Relaxed structures from a DFT study of Re on S's site in free-standing monolayer 2H-MoS2

They can include metastable forms and reference structures, such as a clean host or a free molecule. Learned potentials proposed many of the starting structures, and made any amorphous part.

A slab (Mo36ReS71, net moment 3 μB), relaxed in rev-vdW-DF2:
108
Lattice="19.0201 0 0 -9.5101 16.4719 0 0 0 19" pbc="T T F"
S -0.001 1.831 7.778
S 3.203 1.817 7.823
S 15.818 1.819 7.83
S -1.592 4.61 7.83
S 1.589 4.611 7.825
S -7.899 15.535 7.825
S 7.898 15.536 7.825
S 6.35 1.832 7.894
S 9.511 1.832 7.912
S 12.672 1.834 7.9
S 4.761 4.579 7.886
S 7.929 4.576 7.91
S 11.094 4.576 7.914
S 14.259 4.579 7.895
S -3.177 7.327 7.9
S -0.002 7.346 7.88
S 3.176 7.327 7.892
S 6.343 7.322 7.907
S 9.512 7.32 7.915
S 12.679 7.321 7.914
S -4.756 10.064 7.913
S -1.588 10.072 7.905
S 1.586 10.073 7.901
S 4.756 10.065 7.906
S 7.926 10.063 7.907
S 11.097 10.063 7.91
S -6.337 12.802 7.896
S -3.165 12.806 7.904
S -0.001 12.812 7.907
S 3.165 12.808 7.901
S 6.337 12.804 7.892
S 9.511 12.805 7.887
S -4.732 15.543 7.878
S 4.733 15.546 7.88
S -1.578 15.555 7.904
S 1.579 15.556 7.904
Mo 0 0.006 9.346
Mo 1.581 2.743 9.344
Mo 3.169 0.001 9.411
Mo 15.852 0 9.414
Mo -1.579 2.742 9.351
Mo 4.744 2.742 9.442
Mo 14.276 2.742 9.45
Mo -3.162 5.483 9.45
Mo 0 5.49 9.414
Mo 3.162 5.483 9.442
Mo -7.927 13.738 9.443
Mo 7.927 13.737 9.442
Mo 6.34 0.001 9.461
Mo 9.51 0 9.477
Mo 12.68 0.001 9.464
Mo 7.922 2.745 9.476
Mo 11.098 2.745 9.479
Mo 6.337 5.489 9.47
Mo 9.51 5.49 9.483
Mo 12.684 5.489 9.478
Mo -4.753 8.234 9.48
Mo -1.586 8.236 9.464
Mo 1.586 8.236 9.46
Mo 4.753 8.234 9.471
Mo 7.925 8.236 9.479
Mo 11.095 8.236 9.483
Mo -6.341 10.984 9.477
Mo -3.17 10.981 9.477
Mo 0 10.981 9.473
Mo 3.17 10.981 9.472
Mo 6.341 10.984 9.471
Mo 9.51 10.985 9.471
Mo -4.756 13.726 9.461
Mo -1.585 13.727 9.474
Mo 1.585 13.727 9.473
Mo 4.756 13.726 9.459
S 3.093 1.823 10.976
S 6.317 1.831 11.028
S 9.509 1.83 11.045
S 12.702 1.83 11.033
S 15.929 1.821 10.982
S -1.538 4.513 10.982
S 1.541 4.512 10.977
S 4.736 4.565 11.019
S 7.917 4.574 11.044
S 11.1 4.573 11.049
S 14.284 4.565 11.028
S -3.159 7.302 11.034
S 0.002 7.3 11.012
S 3.16 7.302 11.026
S 6.334 7.317 11.042
S 9.508 7.322 11.05
S 12.684 7.317 11.049
S -4.755 10.068 11.046
S -1.583 10.06 11.04
S 1.586 10.06 11.037
S 4.755 10.066 11.039
S 7.925 10.073 11.042
S 11.092 10.074 11.045
S -6.352 12.831 11.029
S -3.176 12.816 11.04
S 0.001 12.811 11.041
S 3.176 12.814 11.037
S 6.352 12.829 11.026
S 9.51 12.833 11.02
S -7.957 15.629 10.977
S -4.774 15.568 11.01
S -1.592 15.56 11.039
S 1.591 15.559 11.04
S 4.774 15.565 11.012
S 7.958 15.626 10.978
Re 0.007 1.83 11.222

A slab (Mo36ReS71, charge -1, net moment 2 μB), relaxed in rev-vdW-DF2:
108
Lattice="19.0201 0 0 -9.5101 16.4719 0 0 0 19" pbc="T T F"
S 3.319 1.745 7.817
S 15.702 1.745 7.817
S 6.408 1.798 7.929
S 9.51 1.808 7.949
S 12.612 1.798 7.93
S 0 1.91 7.96
S -1.593 4.641 7.964
S 1.593 4.641 7.964
S 4.767 4.598 7.969
S 7.934 4.591 7.966
S 11.086 4.591 7.966
S 14.253 4.598 7.969
S -3.18 7.333 8.026
S 0 7.32 8.045
S 3.18 7.333 8.026
S 6.346 7.353 8.007
S 9.51 7.356 8.003
S 12.674 7.353 8.007
S -1.587 10.045 8.037
S 1.587 10.045 8.037
S -4.765 10.077 8.032
S 4.765 10.077 8.032
S 7.932 10.101 8.029
S 11.088 10.101 8.029
S -6.357 12.83 8.02
S -3.166 12.781 8.009
S 0 12.77 8.009
S 3.166 12.781 8.009
S 6.357 12.83 8.02
S 9.51 12.853 8.034
S -4.723 15.511 7.965
S -1.569 15.512 7.967
S 1.569 15.512 7.967
S 4.723 15.511 7.965
S -7.949 15.599 7.996
S 7.949 15.599 7.996
Mo 1.832 2.736 9.404
Mo 17.188 2.736 9.404
Mo 3.218 0.006 9.509
Mo 15.802 0.006 9.509
Mo 4.829 2.708 9.48
Mo 7.947 2.736 9.518
Mo 11.074 2.736 9.518
Mo 14.191 2.708 9.48
Mo 6.355 5.496 9.542
Mo 9.51 5.501 9.543
Mo 12.665 5.496 9.542
Mo -3.139 16.453 9.523
Mo 0 16.452 9.531
Mo 3.139 16.453 9.523
Mo 0 0.118 9.558
Mo 0 5.501 9.606
Mo 3.181 5.485 9.563
Mo 15.839 5.485 9.563
Mo -1.59 8.224 9.611
Mo 1.59 8.223 9.611
Mo 4.765 8.242 9.592
Mo 14.255 8.243 9.592
Mo 7.93 8.257 9.581
Mo 11.09 8.257 9.581
Mo -6.347 11.006 9.597
Mo -3.17 10.974 9.597
Mo 0 10.963 9.599
Mo 3.17 10.974 9.597
Mo 6.347 11.006 9.597
Mo 9.51 11.019 9.601
Mo -4.744 13.719 9.569
Mo -1.579 13.706 9.566
Mo 1.579 13.706 9.566
Mo 4.744 13.719 9.569
Mo -7.926 13.783 9.585
Mo 7.926 13.783 9.585
Re 0 2.561 10.966
S 3.267 1.81 11.064
S 6.377 1.815 11.083
S 9.51 1.819 11.093
S 12.643 1.815 11.083
S 15.753 1.81 11.064
S -1.588 4.489 11.15
S 1.588 4.489 11.15
S 4.789 4.533 11.083
S 14.231 4.533 11.083
S 7.934 4.563 11.099
S 11.086 4.563 11.099
S 6.354 7.309 11.139
S 9.51 7.318 11.135
S 12.666 7.309 11.139
S -3.165 12.815 11.147
S 0 12.807 11.147
S 3.165 12.815 11.147
S -4.732 15.566 11.101
S -1.576 15.551 11.112
S 1.576 15.551 11.112
S 4.732 15.566 11.101
S -7.928 15.687 11.117
S 7.928 15.687 11.117
S -3.19 7.295 11.157
S 0 7.315 11.183
S 3.19 7.295 11.157
S -4.766 10.074 11.163
S -1.59 10.058 11.171
S 1.59 10.058 11.171
S 4.766 10.074 11.163
S 7.93 10.086 11.161
S 11.09 10.086 11.161
S -6.344 12.855 11.152
S 6.344 12.855 11.152
S 9.51 12.875 11.159

A slab (Mo36ReS71, charge -2, net moment 1 μB), relaxed in rev-vdW-DF2:
108
Lattice="19.0201 0 0 -9.5101 16.4719 0 0 0 19" pbc="T T F"
S 3.338 1.734 7.781
S 15.683 1.734 7.781
S 6.415 1.795 7.911
S 9.51 1.805 7.935
S 12.605 1.794 7.911
S 0 1.889 7.918
S 4.76 4.605 7.957
S 7.933 4.591 7.953
S 11.087 4.591 7.953
S 14.26 4.605 7.957
S -1.575 4.655 7.971
S 1.574 4.654 7.971
S -3.172 7.332 8.028
S 3.172 7.331 8.028
S 6.343 7.354 8
S 9.51 7.357 7.993
S 12.677 7.354 8
S -1.583 10.043 8.041
S 1.584 10.043 8.041
S -4.76 10.076 8.028
S 4.76 10.076 8.028
S 7.93 10.101 8.022
S 11.09 10.101 8.022
S -6.352 12.826 8.011
S -3.162 12.779 8.004
S 0 12.768 8.005
S 3.163 12.779 8.004
S 6.352 12.826 8.011
S 9.51 12.851 8.024
S -4.719 15.506 7.951
S -1.567 15.507 7.956
S 1.567 15.507 7.955
S 4.72 15.506 7.951
S -7.943 15.589 7.975
S 7.943 15.589 7.975
S 0 7.322 8.059
Mo 1.847 2.734 9.374
Mo 17.173 2.735 9.373
Mo 3.218 0.005 9.487
Mo 15.802 0.006 9.488
Mo 0 0.103 9.531
Mo 4.84 2.708 9.458
Mo 7.948 2.734 9.502
Mo 11.072 2.734 9.502
Mo 14.18 2.708 9.458
Mo 6.354 5.496 9.529
Mo 9.51 5.5 9.53
Mo 12.666 5.496 9.529
Mo -3.135 16.452 9.507
Mo 0 16.451 9.519
Mo 3.135 16.452 9.507
Mo -0.001 5.517 9.648
Mo 3.171 5.479 9.556
Mo 15.848 5.48 9.556
Mo -1.589 8.228 9.619
Mo 1.589 8.228 9.618
Mo 4.763 8.242 9.588
Mo 14.257 8.242 9.588
Mo 7.93 8.256 9.573
Mo 11.09 8.256 9.573
Mo -6.345 11.005 9.59
Mo -3.168 10.976 9.595
Mo 0 10.968 9.602
Mo 3.169 10.976 9.595
Mo 6.345 11.005 9.591
Mo 9.51 11.019 9.592
Mo -4.741 13.718 9.559
Mo -1.577 13.707 9.56
Mo 1.577 13.707 9.56
Mo 4.741 13.718 9.559
Mo -7.922 13.78 9.571
Mo 7.922 13.78 9.572
Re 0 2.64 10.816
S 3.268 1.815 11.036
S 15.753 1.816 11.036
S 6.378 1.814 11.066
S 9.51 1.819 11.079
S 12.642 1.814 11.066
S 4.787 4.527 11.068
S 14.232 4.527 11.068
S 7.933 4.561 11.085
S 11.087 4.561 11.085
S 6.355 7.305 11.129
S 9.51 7.316 11.125
S 12.665 7.305 11.129
S -3.165 12.819 11.142
S 0 12.813 11.145
S 3.165 12.819 11.142
S -6.343 12.857 11.142
S 6.343 12.856 11.143
S 9.51 12.879 11.145
S -4.734 15.57 11.084
S -1.576 15.554 11.101
S 1.576 15.554 11.101
S 4.734 15.571 11.084
S -7.931 15.692 11.097
S 7.931 15.692 11.097
S -1.584 4.519 11.218
S 1.582 4.518 11.219
S -3.192 7.29 11.156
S 0 7.343 11.202
S 3.192 7.289 11.156
S -4.765 10.073 11.158
S -1.592 10.064 11.175
S 1.592 10.064 11.175
S 4.765 10.072 11.158
S 7.93 10.085 11.153
S 11.09 10.085 11.153
